Relaxed structures: P21 HfZrO4(001) [ferroelectric hafnia (100)] on F-43m BN(100)

1 cell of HfZrO4(001) on 4 of BN(100), with [010] along [01-1]; the film is strained by +1.3% and +0.9% in the plane and −0.6% along its normal. The learned potential PET-MAD placed the film on the substrate, for up to three pairs of terminations. DFT then relaxed up to 6 Å on each side of the interface, with the rest of the substrate held and the rest of the film rigid, and the same atoms of each slab alone.

The interface (32 B, 8 Hf, 32 N, 32 O and 8 Zr atoms), relaxed in r2SCAN+rVV10:
112
Lattice="0 5.1061 0 -5.1061 0 0 0 0 50.4" pbc="T T F"
N -2.555 1.281 7.657
N -0.002 3.834 7.657
B -3.549 1.277 8.61
B -1.563 1.278 8.61
B -4.116 3.831 8.61
B -0.996 3.83 8.61
N -3.83 0 9.435
N -1.278 0 9.435
N -3.831 2.553 9.435
N -1.277 2.553 9.435
B 0 0.021 10.359
B 0 2.533 10.36
B -2.553 2.574 10.359
B -2.553 5.086 10.36
N -2.554 1.277 11.24
N -0.001 1.276 11.25
N -2.554 3.829 11.25
N -0.001 3.83 11.24
B -3.83 1.276 12.149
B -1.276 1.276 12.149
B -3.83 3.83 12.149
B -1.276 3.83 12.149
N -3.83 0 13.052
N -1.276 0 13.052
N -3.83 2.553 13.052
N -1.276 2.553 13.052
B -2.553 0 13.954
B 0 0 13.954
B -2.553 2.553 13.954
B 0 2.553 13.954
N -2.553 1.276 14.857
N 0 1.276 14.857
N -2.553 3.83 14.857
N 0 3.83 14.857
B -3.83 1.276 15.76
B -1.276 1.276 15.76
B -3.83 3.83 15.76
B -1.276 3.83 15.76
N -3.83 0 16.662
N -1.276 0 16.662
N -3.83 2.553 16.662
N -1.276 2.553 16.662
B -2.553 0 17.565
B 0 0 17.565
B -2.553 2.553 17.565
B 0 2.553 17.565
N -2.553 1.277 18.466
N 0 1.278 18.468
N -2.553 3.826 18.464
N 0 3.831 18.465
B -3.827 1.269 19.369
B -1.28 1.281 19.371
B -3.832 3.836 19.365
B -1.274 3.824 19.366
N -3.831 2.554 20.265
N -1.277 2.556 20.281
N -3.825 5.104 20.272
N -1.28 5.103 20.255
B -5.063 2.503 21.187
B -2.597 2.624 21.169
B -2.517 5.07 21.168
B -0.037 5.105 21.174
O -2.531 1.352 22.03
O -5.101 3.813 22.026
N -5.097 1.205 22.072
N -2.558 3.887 22.098
Zr -1.334 2.682 23.394
Zr -3.819 0.319 23.539
O -4.607 2.207 24.239
O -2.345 1.38 24.791
O -2.184 3.95 24.814
O -4.718 4.665 25.249
Hf -3.645 2.783 25.915
Hf -1.315 0.195 26.237
O -0.292 2.063 26.75
O -2.719 4.084 27.315
O -2.673 1.514 27.419
O -0.305 4.625 27.967
Zr -1.287 2.771 28.503
Zr -3.683 0.217 28.827
O -4.665 2.072 29.362
O -2.298 4.06 29.895
O -2.287 1.506 30.065
O -4.699 4.598 30.581
Hf -3.67 2.776 31.107
Hf -1.301 0.223 31.436
O -0.272 2.045 31.963
O -2.685 4.059 32.479
O -2.673 1.507 32.649
O -0.306 4.625 33.181
Zr -1.288 2.771 33.716
Zr -3.684 0.217 34.041
O -4.666 2.072 34.576
O -2.299 4.06 35.108
O -2.288 1.506 35.278
O -4.7 4.598 35.795
Hf -3.672 2.776 36.321
Hf -1.302 0.223 36.65
O -0.273 2.045 37.176
O -2.675 4.069 37.638
O -2.652 1.508 37.957
O -0.275 4.558 38.372
Zr -1.267 2.8 38.968
Zr -3.71 0.213 39.246
O -4.795 1.898 39.862
O -2.409 4.036 40.191
O -2.403 1.469 40.76
O -4.873 4.337 40.981
Hf -3.75 2.801 41.664
Hf -1.274 0.178 41.837
O -5.082 1.591 42.565
O -2.492 4.004 42.756

The strained slab of P21 HfZrO4(001) [ferroelectric hafnia (100)] alone (8 Hf, 32 O and 8 Zr atoms), relaxed in r2SCAN+rVV10:
48
Lattice="0 5.1061 0 -5.1061 0 0 0 0 33.6" pbc="T T F"
O -2.451 1.475 6.621
O -5.074 4.186 6.808
Zr -1.257 2.751 7.566
Zr -3.732 0.264 7.703
O -4.811 1.829 8.401
O -2.416 4.034 8.656
O -2.37 1.5 9.199
O -4.832 4.436 9.524
Hf -3.715 2.764 10.116
Hf -1.29 0.236 10.425
O -0.252 1.974 11.001
O -2.672 4.042 11.4
O -2.674 1.498 11.728
O -0.315 4.607 12.196
Zr -1.297 2.753 12.731
Zr -3.693 0.2 13.056
O -4.675 2.054 13.591
O -2.308 4.042 14.123
O -2.297 1.488 14.293
O -4.709 4.58 14.81
Hf -3.68 2.759 15.336
Hf -1.311 0.206 15.665
O -0.282 2.027 16.191
O -2.695 4.041 16.707
O -2.683 1.489 16.878
O -0.317 4.607 17.41
Zr -1.298 2.753 17.945
Zr -3.694 0.2 18.269
O -4.676 2.054 18.805
O -2.309 4.042 19.337
O -2.298 1.488 19.507
O -4.71 4.58 20.023
Hf -3.682 2.759 20.549
Hf -1.312 0.206 20.879
O -0.283 2.027 21.405
O -2.685 4.051 21.866
O -2.662 1.491 22.186
O -0.285 4.54 22.6
Zr -1.277 2.782 23.197
Zr -3.72 0.195 23.475
O -4.805 1.88 24.09
O -2.42 4.018 24.419
O -2.413 1.451 24.989
O -4.883 4.32 25.21
Hf -3.76 2.784 25.893
Hf -1.284 0.161 26.066
O -5.092 1.573 26.793
O -2.502 3.987 26.984

The interface (32 B, 8 Hf, 32 N, 32 O and 8 Zr atoms), relaxed in r2SCAN+rVV10:
112
Lattice="0 5.1061 0 -5.1061 0 0 0 0 50.4" pbc="T T F"
N -2.555 1.281 7.659
N -0.002 3.834 7.659
B -3.549 1.277 8.612
B -1.563 1.278 8.612
B -4.116 3.831 8.612
B -0.996 3.83 8.612
N -3.83 0 9.437
N -1.278 0 9.437
N -3.831 2.553 9.437
N -1.277 2.553 9.437
B 0 0.021 10.361
B 0 2.533 10.362
B -2.553 2.574 10.361
B -2.553 5.086 10.362
N -2.554 1.277 11.242
N -0.001 3.83 11.242
N -0.001 1.276 11.252
N -2.554 3.829 11.252
B -3.83 1.276 12.151
B -1.276 1.276 12.151
B -3.83 3.83 12.151
B -1.276 3.83 12.151
N -3.83 0 13.054
N -1.276 0 13.054
N -3.83 2.553 13.054
N -1.276 2.553 13.054
B -2.553 0 13.957
B 0 0 13.957
B -2.553 2.553 13.957
B 0 2.553 13.957
N -2.553 1.276 14.859
N 0 1.276 14.859
N -2.553 3.83 14.859
N 0 3.83 14.859
B -3.83 1.276 15.762
B -1.276 1.276 15.762
B -3.83 3.83 15.762
B -1.276 3.83 15.762
N -3.83 0 16.665
N -1.276 0 16.665
N -3.83 2.553 16.665
N -1.276 2.553 16.665
B -2.553 0 17.567
B 0 0 17.567
B -2.553 2.553 17.567
B 0 2.553 17.567
N -5.105 1.278 18.47
N -2.551 1.276 18.467
N -5.105 3.831 18.467
N -2.551 3.826 18.466
B -3.825 1.283 19.373
B -1.279 1.27 19.372
B -3.831 3.825 19.369
B -1.273 3.836 19.368
N -3.831 2.558 20.284
N -1.275 2.556 20.267
N -3.827 5.105 20.257
N -1.282 5.105 20.275
B -5.067 0 21.179
B -0.046 2.501 21.187
B -2.506 2.632 21.173
B -2.592 5.063 21.167
O -2.576 1.362 22.033
O 0 3.81 22.033
N -0.009 1.205 22.076
N -2.543 3.891 22.108
Hf -3.801 2.66 23.374
Hf -1.326 0.332 23.514
O -0.51 2.201 24.236
O -2.798 1.35 24.732
O -3.013 3.909 24.808
O -0.475 4.681 25.219
Zr -1.503 2.767 25.903
Zr -3.859 0.172 26.223
O -4.838 2.064 26.743
O -2.454 4.068 27.32
O -2.477 1.493 27.419
O -4.891 4.579 27.959
Hf -3.862 2.757 28.485
Hf -1.493 0.204 28.814
O -0.464 2.026 29.341
O -2.877 4.04 29.857
O -2.865 1.488 30.027
O -0.498 4.606 30.559
Zr -1.48 2.752 31.094
Zr -3.876 0.199 31.419
O -4.857 2.053 31.954
O -2.491 4.041 32.486
O -2.48 1.487 32.656
O -4.892 4.579 33.173
Hf -3.863 2.757 33.699
Hf -1.494 0.204 34.028
O -0.465 2.026 34.554
O -2.878 4.04 35.07
O -2.866 1.488 35.24
O -0.499 4.606 35.772
Zr -1.481 2.752 36.308
Zr -3.877 0.199 36.632
O -4.859 2.053 37.167
O -2.503 4.054 37.635
O -2.494 1.495 37.965
O -4.927 4.519 38.36
Hf -3.879 2.794 38.939
Hf -1.456 0.217 39.247
O -0.32 1.868 39.853
O -2.794 4.054 40.165
O -2.746 1.485 40.707
O -0.352 4.38 40.965
Zr -1.431 2.817 41.665
Zr -3.912 0.207 41.798
O -0.094 1.627 42.576
O -2.711 4.038 42.749

The strained slab of P21 HfZrO4(001) [ferroelectric hafnia (100)] alone (8 Hf, 32 O and 8 Zr atoms), relaxed in r2SCAN+rVV10:
48
Lattice="0 5.1061 0 -5.1061 0 0 0 0 33.6" pbc="T T F"
O -2.662 1.408 6.62
O -0.069 4.112 6.832
Hf -3.87 2.686 7.54
Hf -1.4 0.214 7.713
O -0.28 1.755 8.395
O -2.754 3.989 8.616
O -2.75 1.458 9.179
O -0.378 4.44 9.526
Zr -1.442 2.736 10.125
Zr -3.886 0.217 10.402
O -4.87 1.985 10.998
O -2.507 4.03 11.414
O -2.473 1.487 11.731
O -4.882 4.569 12.195
Hf -3.854 2.748 12.721
Hf -1.484 0.195 13.05
O -0.455 2.016 13.577
O -2.868 4.03 14.093
O -2.857 1.478 14.263
O -0.49 4.596 14.795
Zr -1.472 2.742 15.33
Zr -3.868 0.189 15.655
O -4.849 2.043 16.19
O -2.482 4.031 16.722
O -2.471 1.477 16.892
O -4.884 4.569 17.409
Hf -3.855 2.748 17.935
Hf -1.485 0.195 18.264
O -0.457 2.016 18.79
O -2.869 4.03 19.306
O -2.858 1.478 19.476
O -0.491 4.596 20.008
Zr -1.473 2.742 20.544
Zr -3.869 0.189 20.868
O -4.85 2.043 21.404
O -2.495 4.045 21.871
O -2.486 1.485 22.201
O -4.919 4.509 22.596
Hf -3.871 2.784 23.175
Hf -1.448 0.207 23.483
O -0.311 1.858 24.089
O -2.786 4.044 24.401
O -2.737 1.475 24.943
O -0.344 4.37 25.201
Zr -1.423 2.807 25.901
Zr -3.903 0.197 26.035
O -0.086 1.618 26.812
O -2.703 4.029 26.985

The interface (32 B, 8 Hf, 32 N, 32 O and 8 Zr atoms), relaxed in r2SCAN+rVV10:
112
Lattice="0 5.1061 0 -5.1061 0 0 0 0 48" pbc="T T F"
B -0.003 0.002 6.553
B -2.556 2.555 6.553
N -2.554 1.286 6.934
N -0.001 1.27 6.937
N -2.554 3.823 6.937
N -0.001 3.839 6.934
B -3.83 1.277 7.841
B -1.276 1.277 7.842
B -3.829 3.831 7.842
B -1.277 3.83 7.841
N -3.817 0 8.749
N -1.289 0 8.748
N -3.842 2.553 8.748
N -1.264 2.553 8.749
B -2.552 0.001 9.656
B 0 0 9.655
B -5.105 2.554 9.656
B -2.553 2.553 9.655
N -2.553 1.276 10.545
N 0 1.276 10.545
N -2.553 3.83 10.545
N 0 3.83 10.545
B -3.83 1.276 11.448
B -1.276 1.276 11.448
B -3.83 3.83 11.448
B -1.276 3.83 11.448
N -3.83 0 12.351
N -1.276 0 12.351
N -3.83 2.553 12.351
N -1.276 2.553 12.351
B -2.553 0 13.253
B 0 0 13.253
B -2.553 2.553 13.253
B 0 2.553 13.253
N -2.553 1.276 14.156
N 0 1.276 14.156
N -2.553 3.83 14.156
N 0 3.83 14.156
B -3.83 1.276 15.059
B -1.276 1.276 15.059
B -3.83 3.83 15.059
B -1.276 3.83 15.059
N -3.83 0 15.961
N -1.276 0 15.961
N -3.83 2.553 15.961
N -1.276 2.553 15.961
B -2.549 0.001 16.861
B -2.553 2.551 16.863
B -0.003 2.558 16.864
B -0.002 5.105 16.862
N -2.549 1.277 17.757
N -0.004 1.267 17.76
N -2.551 3.824 17.771
N -0.004 3.839 17.77
B -3.837 1.286 18.654
B -1.271 1.306 18.673
B -3.818 3.849 18.679
B -1.294 3.831 18.687
N -3.863 0.009 19.58
N -3.818 2.508 19.555
N -1.239 2.539 19.589
N -1.344 5.089 19.6
B -5.07 2.738 20.135
B -2.627 0.224 20.185
O -4.892 3.412 21.321
O -2.493 0.775 21.454
Hf -0.546 0.058 21.699
Hf -3.12 2.626 22.131
O -4.722 1.434 22.765
O -1.693 3.971 22.988
O -4.185 3.849 23.538
O -2.249 1.624 23.834
Zr -0.495 2.657 24.454
Zr -3.072 5.089 24.744
O -4.87 0.951 25.322
O -1.8 3.703 25.761
O -4.366 3.677 26.068
O -2.334 0.981 26.529
Hf -0.513 5.059 27.055
Hf -3.066 2.689 27.384
O -4.887 1.66 27.91
O -1.795 4.073 28.427
O -4.349 4.062 28.597
O -2.361 1.695 29.128
Zr -0.507 2.677 29.664
Zr -3.06 5.073 29.988
O -4.914 0.948 30.524
O -1.796 3.687 31.056
O -4.348 3.676 31.226
O -2.334 0.982 31.742
Hf -0.513 5.06 32.268
Hf -3.066 2.69 32.598
O -4.887 1.662 33.124
O -1.795 4.074 33.64
O -4.349 4.063 33.81
O -2.361 1.696 34.342
Zr -0.507 2.678 34.878
Zr -3.06 5.074 35.202
O -4.914 0.949 35.737
O -1.81 3.7 36.205
O -4.356 3.691 36.535
O -2.274 1.018 36.93
Hf -0.549 5.075 37.509
Hf -3.078 2.653 37.817
O -4.729 1.516 38.423
O -1.809 3.991 38.734
O -4.346 3.942 39.277
O -2.135 1.549 39.535
Zr -0.572 2.628 40.235
Zr -3.068 0.002 40.368
O -4.489 1.291 41.146
O -1.794 3.908 41.319
